Relaxed structures from a DFT study of the aqueous equilibrium [PtCl4(H2O)2] + Cl⁻ ⇌ [PtCl5(H2O)]⁻ + H2O

They can include metastable forms and fragments. Learned potentials proposed many of the starting structures.

A dissolved species (4 Cl, 4 H, 2 O and 1 Pt atoms, singlet), relaxed in B3LYP-D4 in a continuum of water:
11
pbc="F F F"
Pt 0.129 0.582 0.255
Cl 1.352 -0.269 2.076
Cl -1.217 1.789 1.669
Cl -1.115 1.28 -1.62
Cl 1.584 2.343 0.026
O -1.14 -1.101 0.402
O 1.371 -0.56 -1.025
H -1.414 -1.31 1.316
H -1.964 -0.994 -0.111
H 1.315 -0.261 -1.953
H 1.099 -1.498 -1.035

A dissolved species (4 Cl, 4 H, 2 O and 1 Pt atoms, singlet), relaxed in B3LYP-D4 in a continuum of water:
11
pbc="F F F"
Pt -0.576 -0.222 0.209
Cl 0.787 -1.464 1.675
Cl -1.811 1.077 -1.318
Cl -1.999 -2.002 -0.067
Cl -1.82 0.584 1.963
O 0.803 1.374 0.358
O 0.57 -0.936 -1.424
H 1.076 -1.739 -1.198
H 1.344 1.346 1.171
H 1.236 -0.277 -1.701
H 0.391 2.259 0.332

A dissolved species (4 Cl, 4 H, 2 O and 1 Pt atoms, singlet), relaxed in B3LYP-D4 in a continuum of water:
11
pbc="F F F"
Pt -0.377 -0.562 -0.324
Cl -0.43 -1.454 -2.438
Cl -2.067 0.986 -0.863
Cl 1.403 -1.971 0.297
Cl -1.926 -2.088 0.413
O -0.32 0.267 1.625
O 1.053 0.851 -0.993
H -0.574 1.21 1.632
H 0.578 0.229 2.01
H 1.902 0.762 -0.517
H 0.758 1.77 -0.842

A dissolved species with 12 outer waters (4 Cl, 28 H, 14 O and 1 Pt atoms, singlet), relaxed in B3LYP-D4 in a continuum of water:
47
pbc="F F F"
Pt -2.127 -1.274 -0.819
Cl -3.904 -2.529 -0.03
Cl -3.547 0.583 -1.135
Cl -0.65 -3.083 -0.482
Cl -2.532 -1.967 -2.993
O -1.743 -0.699 1.135
O -0.535 -0.124 -1.517
H -0.747 -0.524 1.314
H 0.376 -0.403 -1.174
H -0.621 0.855 -1.247
H -2.226 0.144 1.431
O -2.767 1.511 2.049
H -3.303 1.937 1.361
H -1.915 2.006 2.057
O 0.89 -3.134 -3.467
H 0.74 -2.216 -3.798
H 0.225 -3.24 -2.764
O 1.701 4.33 1.68
H 1.737 4.32 0.692
H 2.592 4.079 1.969
O 2.989 -2.789 -1.759
H 3.807 -2.615 -2.248
H 2.3 -2.965 -2.452
O -0.168 2.336 1.845
H 0.53 3.034 1.912
H 0.282 1.466 1.933
O 0.715 -0.272 1.748
H 1.273 -0.466 0.958
H 0.892 -0.973 2.427
O -0.609 2.368 -0.804
H -0.514 2.365 0.191
H -1.481 2.754 -0.981
O 1.481 4.206 -1.071
H 0.755 3.542 -1.106
H 2.22 3.799 -1.549
O 1.9 -0.592 -0.68
H 2.351 -1.399 -1.059
H 2.441 0.167 -0.948
O 0.856 -2.268 3.573
H -0.114 -2.461 3.54
H 1.029 -1.983 4.483
O -1.84 -2.684 3.179
H -1.967 -2.03 2.461
H -2.409 -2.375 3.901
O 0.414 -0.492 -4.201
H -0.016 -0.263 -3.351
H 1.238 0.019 -4.205

A dissolved species (5 Cl, 2 H, 1 O and 1 Pt atoms, charge -1, singlet), relaxed in B3LYP-D4 in a continuum of water:
9
pbc="F F F"
Pt -0.316 -0.466 -0.069
Cl 1.716 -1.242 -0.998
Cl -1.43 -2.371 -0.721
Cl -2.281 0.419 0.896
Cl 0.263 -1.448 2
Cl -0.832 0.621 -2.105
O 0.704 1.291 0.552
H 1.67 1.162 0.492
H 0.504 2.035 -0.048

A dissolved species (5 Cl, 2 H, 1 O and 1 Pt atoms, charge -1, singlet), relaxed in B3LYP-D4 in a continuum of water:
9
pbc="F F F"
Pt 0.511 0.245 -0.033
Cl 2.675 0.924 -0.419
Cl -0.263 2.474 -0.142
Cl 0.803 0.456 2.302
Cl 0.093 -0.003 -2.347
Cl 1.167 -2.024 0.093
O -1.49 -0.37 0.335
H -1.51 -1.27 0.714
H -1.987 -0.431 -0.504

A dissolved species (5 Cl, 2 H, 1 O and 1 Pt atoms, charge -1, singlet), relaxed in B3LYP-D4 in a continuum of water:
9
pbc="F F F"
Pt 0.502 0.264 -0.052
Cl -0.704 2.167 -0.76
Cl -0.027 0.772 2.199
Cl 1.575 -1.719 0.651
Cl 2.463 1.459 0.08
Cl 0.948 -0.291 -2.306
O -1.303 -0.845 -0.206
H -1.368 -1.534 0.482
H -2.086 -0.274 -0.089

A dissolved species with 12 outer waters (5 Cl, 26 H, 13 O and 1 Pt atoms, charge -1, singlet), relaxed in B3LYP-D4 in a continuum of water:
45
pbc="F F F"
Pt -2.689 0.132 0.223
Cl -1.815 -0.826 -1.765
Cl -4.689 -1.011 -0.063
Cl -3.48 1.121 2.211
Cl -1.824 -1.659 1.496
Cl -3.522 1.973 -1.005
O -0.927 1.205 0.476
H -0.14 0.675 0.86
H -0.578 1.594 -0.39
O 2.459 2.321 0.067
H 2.132 1.6 0.648
H 1.685 2.511 -0.504
O -2.732 1.749 -4.131
H -2.996 1.566 -3.208
H -2.205 0.977 -4.39
O 1.445 -1.2 -1.184
H 2.158 -0.607 -1.531
H 0.604 -0.867 -1.544
O 0.228 2.232 -1.631
H -0.237 2.86 -2.248
H 0.549 1.512 -2.196
O 0.401 -3.497 -0.031
H 0.925 -2.799 -0.48
H -0.403 -3.022 0.254
O 1.481 -1.412 3.505
H 1.476 -2.343 3.173
H 0.68 -1.337 4.047
O 1.246 0.084 1.249
H 1.383 -0.524 0.483
H 1.303 -0.462 2.075
O 3.461 0.526 -1.814
H 3.44 0.953 -2.684
H 3.202 1.234 -1.174
O -1.08 3.825 -3.37
H -0.511 4.136 -4.09
H -1.659 3.133 -3.773
O -0.871 -4.649 3.914
H -0.07 -4.437 3.382
H -1.53 -4.924 3.259
O 1.383 -3.935 2.448
H 1.105 -3.822 1.5
H 2.16 -4.514 2.438
O -0.537 3.519 2.092
H -0.791 2.723 1.583
H 0.379 3.686 1.822

A dissolved species with 12 outer waters (5 Cl, 26 H, 13 O and 1 Pt atoms, charge -1, singlet), relaxed in B3LYP-D4 in a continuum of water:
45
pbc="F F F"
Pt -2.31 -1.33 0.116
Cl -0.608 -2.854 -0.556
Cl -3.519 -3.104 1.007
Cl -4.011 0.171 0.73
Cl -1.267 -0.973 2.213
Cl -3.329 -1.613 -1.99
O -1.188 0.22 -0.69
H -0.224 0.204 -0.356
H -1.549 1.144 -0.475
O 1.286 0.244 0.126
H 1.87 0.265 -0.674
H 1.553 -0.565 0.632
O 2.691 0.358 -2.192
H 3.651 0.48 -2.233
H 2.277 1.183 -2.574
O 1.987 -2.148 1.254
H 1.75 -2.378 2.185
H 1.271 -2.558 0.733
O 1.027 -1.625 -3.206
H 1.715 -1.022 -2.842
H 0.58 -1.992 -2.421
O -1.923 2.662 -0.145
H -1.769 2.636 0.839
H -2.868 2.839 -0.268
O -0.748 0.514 -3.538
H -0.15 -0.268 -3.582
H -1.111 0.441 -2.635
O 1.251 2.414 -3.135
H 0.986 2.945 -2.344
H 0.482 1.823 -3.317
O 1.401 2.602 1.425
H 1.462 1.704 1.005
H 2.215 2.717 1.939
O 1.211 -3.03 3.756
H 0.362 -3.47 3.513
H 0.955 -2.315 4.358
O -1.166 2.328 2.411
H -0.211 2.456 2.199
H -1.273 1.358 2.453
O 0.487 3.878 -0.91
H -0.437 3.582 -0.762
H 0.951 3.543 -0.112
O -1.122 -4.365 3.041
H -1.717 -3.9 2.424
H -0.921 -5.205 2.601
